Relaxed structures from a DFT study of Ag on W's site at the 1/2⟨111⟩ edge dislocation in W (Im-3m)

They can include metastable forms and reference structures, such as a clean host or a free molecule. Learned potentials proposed many of the starting structures, and made any amorphous part.

The defect in the perfect supercell (AgW215), relaxed in PBEsol with the first 40 atoms held:
216
Lattice="21.8559 0 0 10.9279 20.0759 3.8636 0 0 7.7272" pbc="T T T"
W 13.66 0 0
W 14.571 0 2.576
W 14.571 8.923 2.576
W 9.107 13.384 2.576
W 11.839 13.384 2.576
W 14.571 13.384 2.576
W 17.303 13.384 2.576
W 13.66 2.231 3.864
W 13.66 6.692 3.864
W 13.66 11.153 3.864
W 21.856 15.615 3.864
W 24.588 15.615 3.864
W 27.32 15.615 3.864
W 12.749 0 5.152
W 12.749 8.923 5.152
W 10.017 13.384 5.152
W 12.749 13.384 5.152
W 15.481 13.384 5.152
W 18.213 13.384 5.152
W 23.677 17.845 5.152
W 26.409 17.845 5.152
W 11.839 11.153 6.439
W 14.571 11.153 6.439
W 20.035 15.615 6.439
W 22.767 15.615 6.439
W 25.499 15.615 6.439
W 28.231 15.615 6.439
W 13.66 8.923 7.727
W 10.928 13.384 7.727
W 13.66 13.384 7.727
W 16.392 13.384 7.727
W 24.588 17.845 7.727
W 12.749 11.153 9.015
W 15.481 11.153 9.015
W 20.945 15.615 9.015
W 23.677 15.615 9.015
W 26.409 15.615 9.015
W 29.141 15.615 9.015
W 22.767 17.845 10.303
W 25.499 17.845 10.303
W 8.196 0.001 0.002
W 10.929 0 0.001
W 16.392 0 0
W 1.809 2.188 1.315
W 4.538 2.249 1.281
W 7.289 2.226 1.292
W 10.018 2.231 1.289
W 12.75 2.231 1.289
W 15.48 2.231 1.288
W 18.215 2.232 1.287
W 20.945 2.231 1.287
W 7.291 6.696 1.292
W 10.019 6.692 1.289
W 12.75 6.692 1.289
W 15.48 6.692 1.288
W 23.663 6.728 1.307
W 22.783 4.459 2.539
W 6.371 0.005 2.576
W 9.108 -0.001 2.578
W 11.839 0 2.576
W 17.303 0.001 2.576
W 20.036 0.001 2.575
W 3.659 4.462 2.617
W 6.374 4.462 2.588
W 9.107 4.461 2.577
W 11.84 4.461 2.577
W 14.571 4.462 2.577
W 17.302 4.461 2.573
W 20.034 4.463 2.579
W 6.371 8.919 2.574
W 9.108 8.924 2.578
W 11.839 8.923 2.576
W 17.302 8.922 2.575
W 20.034 8.923 2.574
W 22.764 8.93 2.578
W 25.502 8.926 2.578
W 22.766 13.385 2.575
W 28.231 13.383 2.576
W 2.733 2.227 3.866
W 5.47 2.229 3.865
W 8.196 2.232 3.866
W 10.928 2.231 3.865
W 16.392 2.231 3.863
W 19.126 2.232 3.863
W 21.852 2.228 3.869
W 5.469 6.696 3.86
W 8.195 6.691 3.866
W 10.928 6.692 3.865
W 16.392 6.692 3.863
W 19.125 6.691 3.862
W 21.852 6.694 3.863
W 24.588 6.697 3.863
W 8.197 11.154 3.863
W 10.929 11.154 3.864
W 16.391 11.154 3.864
W 19.123 11.154 3.864
W 21.853 11.157 3.864
W 24.588 11.155 3.862
W 27.322 11.157 3.862
W 10.929 15.616 3.864
W 13.66 15.613 3.864
W 16.392 15.615 3.865
W 19.123 15.615 3.865
W 30.052 15.615 3.863
W 13.66 20.071 3.865
W 16.395 20.072 3.869
W 7.288 4.461 5.15
W 20.947 4.462 5.141
W 23.662 4.462 5.113
W 18.213 8.924 5.149
W 23.672 8.926 5.148
W 26.412 8.93 5.148
W 7.286 0 5.154
W 10.018 0.001 5.152
W 15.481 0 5.151
W 18.213 0 5.15
W 20.95 0.005 5.154
W 4.539 4.465 5.191
W 10.019 4.462 5.155
W 12.75 4.461 5.151
W 15.481 4.462 5.151
W 18.214 4.462 5.151
W 7.285 8.922 5.153
W 10.018 8.922 5.152
W 15.482 8.922 5.152
W 20.95 8.919 5.152
W 7.286 13.385 5.152
W 20.945 13.384 5.151
W 23.679 13.385 5.151
W 26.41 13.386 5.151
W 10.017 17.844 5.154
W 12.75 17.847 5.153
W 15.482 17.845 5.152
W 18.215 17.846 5.153
W 20.946 17.846 5.152
W 29.141 17.845 5.152
W 3.658 2.195 6.42
W 6.379 2.23 6.442
W 9.107 2.231 6.441
W 11.84 2.231 6.44
W 14.571 2.231 6.439
W 17.302 2.231 6.439
W 20.031 2.227 6.437
W 6.376 6.692 6.442
W 9.106 6.691 6.441
W 11.84 6.692 6.44
W 14.571 6.692 6.439
W 17.303 6.692 6.439
W 20.032 6.697 6.436
W 22.782 6.675 6.447
W 25.512 6.735 6.415
W 6.375 11.155 6.438
W 9.108 11.154 6.439
W 17.302 11.153 6.439
W 20.033 11.154 6.439
W 22.766 11.155 6.439
W 25.498 11.152 6.438
W 9.106 15.615 6.439
W 11.838 15.613 6.441
W 14.57 15.614 6.44
W 17.303 15.615 6.44
W 11.837 20.069 6.444
W 14.576 20.074 6.444
W 22.783 2.251 6.453
W 19.125 0.002 7.727
Ag 2.734 4.46 7.73
W 5.514 4.46 7.737
W 8.206 4.461 7.732
W 10.931 4.462 7.728
W 13.661 4.462 7.728
W 16.39 4.461 7.728
W 19.116 4.462 7.723
W 21.808 4.464 7.719
W 5.468 8.928 7.731
W 8.195 8.922 7.729
W 10.928 8.922 7.728
W 16.392 8.923 7.727
W 19.125 8.923 7.726
W 21.853 8.927 7.722
W 24.588 8.928 7.727
W 8.196 13.384 7.728
W 19.125 13.384 7.726
W 21.856 13.384 7.726
W 24.588 13.386 7.727
W 27.319 13.384 7.727
W 10.926 17.842 7.73
W 13.66 17.845 7.729
W 16.395 17.842 7.727
W 19.125 17.845 7.728
W 21.857 17.845 7.728
W 27.32 17.845 7.727
W 30.051 17.846 7.728
W 4.539 6.673 9.004
W 18.213 6.692 9.014
W 20.942 6.693 9.014
W 7.287 11.154 9.015
W 10.017 11.152 9.015
W 18.212 11.154 9.015
W 20.945 11.155 9.015
W 23.677 11.154 9.014
W 26.41 11.155 9.014
W 10.018 15.616 9.015
W 12.751 15.614 9.017
W 15.482 15.614 9.016
W 18.214 15.614 9.016
W 12.747 20.074 9.014
W 15.485 20.069 9.014
W 20.034 13.385 10.302
W 25.497 13.385 10.302
W 11.838 17.845 10.305
W 14.571 17.846 10.305
W 17.304 17.845 10.304
W 20.036 17.845 10.303
W 28.231 17.847 10.303
W 30.962 17.846 10.304
W 10.925 20.072 11.589
